Relaxed structures: Cmcm CaSO4(100) on R-3m RbHoO2(0001)

1 cell of CaSO4(100) on 4 of RbHoO2(0001), with [010] along [1-100]; the film is strained by −1.1% and −3.4% in the plane and +1.5% along its normal. The learned potential PET-MAD placed the film on the substrate, for up to three pairs of terminations. DFT then relaxed up to 6 Å on each side of the interface, with the rest of the substrate held and the rest of the film rigid, and the same atoms of each slab alone.

The interface (12 Ca, 12 Ho, 72 O, 12 Rb and 12 S atoms), relaxed in r2SCAN+rVV10:
120
Lattice="-5.1683 -2.9839 0 3.4455 -5.9678 0 0 0 56" pbc="T T F"
Rb -0.129 -6.045 7.213
Rb -1.852 -3.061 7.213
O 1.655 -6.999 9.052
O -0.068 -4.015 9.052
O -1.683 -6.936 9.161
O -3.406 -3.952 9.161
Ho 1.727 -4.968 10.153
Ho 0.005 -1.984 10.153
Ho -0.016 -7.964 10.298
Ho -1.739 -4.98 10.298
O 0.02 -5.952 11.426
O 3.407 -5.987 11.374
O -1.703 -2.969 11.426
O 1.684 -3.003 11.374
Rb -1.723 -6.962 13.475
Rb -3.446 -3.979 13.475
Rb 0 -3.978 13.475
Rb -1.723 -0.995 13.475
O -1.723 -4.973 15.575
O 1.723 -4.973 15.575
O -3.446 -1.989 15.575
O 0 -1.989 15.575
Ho 0 -5.968 16.713
Ho -1.723 -2.984 16.713
Ho 1.723 -2.984 16.713
Ho 0 0 16.713
O -1.723 -6.962 17.85
O -3.446 -3.979 17.85
O 0 -3.978 17.85
O -1.723 -0.995 17.85
Rb -1.723 -4.973 19.95
Rb 1.723 -4.973 19.95
Rb -3.446 -1.989 19.95
Rb 0 -1.989 19.95
O -0.03 -5.984 22.023
O -1.754 -3 22.023
O -1.697 -8.935 22.072
O -3.42 -5.952 22.072
Ho 1.728 -6.958 23.116
Ho 0.005 -3.974 23.116
Ho -1.745 -6.974 23.255
Ho -3.468 -3.991 23.255
O 1.671 -5.002 24.257
O -1.67 -4.941 24.35
O -0.052 -2.018 24.257
O 0.053 -7.925 24.352
Rb 0.091 -5.915 26.132
Rb -1.631 -2.927 26.132
O 0.755 -7.519 28.784
O -0.79 -4.435 28.79
O -1.822 -6.383 29.839
O 1.786 -5.574 29.836
O -2.993 -4.354 29.84
O -0.487 -1.635 29.828
S -1.619 -4.914 29.888
S -1.861 -1.076 29.883
Ca 0.941 -3.436 30.044
Ca -4.42 -2.553 30.027
O -0.957 -4.533 31.167
O -2.52 -1.462 31.162
O 1.711 -3 32.277
O -0.017 -0.026 32.275
O -0.821 -7.081 33.474
Ca -1.61 -4.921 33.465
O 0.793 -4.898 33.474
S 0.969 -3.434 33.48
O -3.088 -3.159 33.48
O -0.386 -2.852 33.484
S -4.443 -2.577 33.478
Ca -1.864 -1.09 33.464
O 1.728 -3.003 34.666
O -0.031 -0.025 34.667
O -0.855 -4.496 35.811
O -2.613 -1.519 35.813
O -1.796 -6.387 37.004
O 1.774 -5.594 37.005
S -1.612 -4.925 37.001
O -2.975 -4.358 36.997
Ca 0.979 -3.431 37.001
Ca -4.448 -2.582 37.003
O -0.495 -1.657 37.002
S -1.858 -1.089 37.005
O -0.856 -4.495 38.192
O -2.615 -1.517 38.193
O 1.729 -3.004 39.337
O -0.028 -0.027 39.339
O -0.81 -7.086 40.531
Ca -1.605 -4.923 40.527
O 0.788 -4.895 40.53
S 0.973 -3.433 40.527
O -3.079 -3.149 40.528
O -0.391 -2.866 40.523
S -4.442 -2.58 40.53
Ca -1.864 -1.09 40.529
O 1.728 -3.003 41.718
O -0.031 -0.025 41.719
O -0.855 -4.496 42.863
O -2.613 -1.519 42.865
O -1.785 -6.385 44.066
O 1.759 -5.592 44.064
S -1.609 -4.921 44.053
O -2.964 -4.339 44.052
Ca 0.981 -3.425 44.073
Ca -4.453 -2.583 44.077
O -0.506 -1.671 44.058
S -1.86 -1.089 44.054
O -0.865 -4.484 45.252
O -2.607 -1.521 45.253
O 1.619 -3.05 46.378
O -5.092 -2.951 46.381
Ca -1.655 -4.938 47.471
Ca -1.827 -1.058 47.469
O -0.791 -7.069 47.717
O 0.757 -4.894 47.719
S 0.966 -3.424 47.667
O -3.068 -3.127 47.727
O -0.412 -2.869 47.713
S -4.445 -2.572 47.672
O -3.368 -5.926 48.755
O -0.116 -0.066 48.758

The strained slab of Cmcm CaSO4(100) alone (12 Ca, 48 O and 12 S atoms), relaxed in r2SCAN+rVV10:
72
Lattice="-5.1683 -2.9839 0 3.4455 -5.9678 0 0 0 33.6" pbc="T T F"
O -0.791 -4.444 6.809
O -2.69 -1.56 6.81
O -0.479 -1.637 7.85
O -1.829 -6.395 7.853
O 1.795 -5.579 7.857
S -1.622 -4.924 7.9
O -3 -4.368 7.853
S -1.857 -1.082 7.9
Ca 0.928 -3.452 8.085
Ca -4.407 -2.554 8.086
O -0.969 -4.547 9.188
O -2.508 -1.462 9.189
O 1.713 -3.003 10.31
O -0.017 -0.029 10.311
O -0.82 -7.085 11.507
Ca -1.608 -4.925 11.487
O 0.794 -4.901 11.503
S 0.971 -3.437 11.512
O -3.086 -3.163 11.513
O -0.384 -2.856 11.515
S -4.441 -2.581 11.514
Ca -1.863 -1.094 11.489
O 1.729 -3.008 12.7
O -0.03 -0.03 12.701
O -0.854 -4.501 13.845
O -2.611 -1.524 13.847
O -1.795 -6.392 15.038
O 1.775 -5.599 15.039
S -1.61 -4.93 15.035
O -2.974 -4.363 15.031
Ca 0.98 -3.436 15.035
Ca -4.447 -2.587 15.037
O -0.494 -1.662 15.036
S -1.857 -1.093 15.038
O -0.855 -4.5 16.226
O -2.614 -1.522 16.227
O 1.73 -3.009 17.371
O -0.027 -0.032 17.373
O -0.809 -7.091 18.565
Ca -1.604 -4.928 18.561
O 0.789 -4.9 18.564
S 0.974 -3.438 18.561
O -3.078 -3.154 18.562
O -0.39 -2.871 18.557
S -4.441 -2.586 18.564
Ca -1.863 -1.095 18.562
O 1.729 -3.008 19.752
O -0.03 -0.03 19.753
O -0.854 -4.501 20.897
O -2.611 -1.524 20.898
O -1.784 -6.389 22.1
O 1.76 -5.597 22.098
S -1.608 -4.926 22.087
O -2.963 -4.344 22.086
Ca 0.982 -3.43 22.107
Ca -4.452 -2.588 22.111
O -0.505 -1.676 22.092
S -1.859 -1.094 22.088
O -0.864 -4.489 23.286
O -2.606 -1.526 23.287
O 1.62 -3.055 24.412
O -5.091 -2.956 24.414
Ca -1.654 -4.943 25.505
Ca -1.826 -1.063 25.503
S 0.967 -3.429 25.701
O -0.411 -2.874 25.747
S -4.444 -2.577 25.706
O -0.79 -7.074 25.751
O 0.759 -4.899 25.753
O -3.067 -3.132 25.761
O -3.367 -5.931 26.788
O -0.114 -0.071 26.792
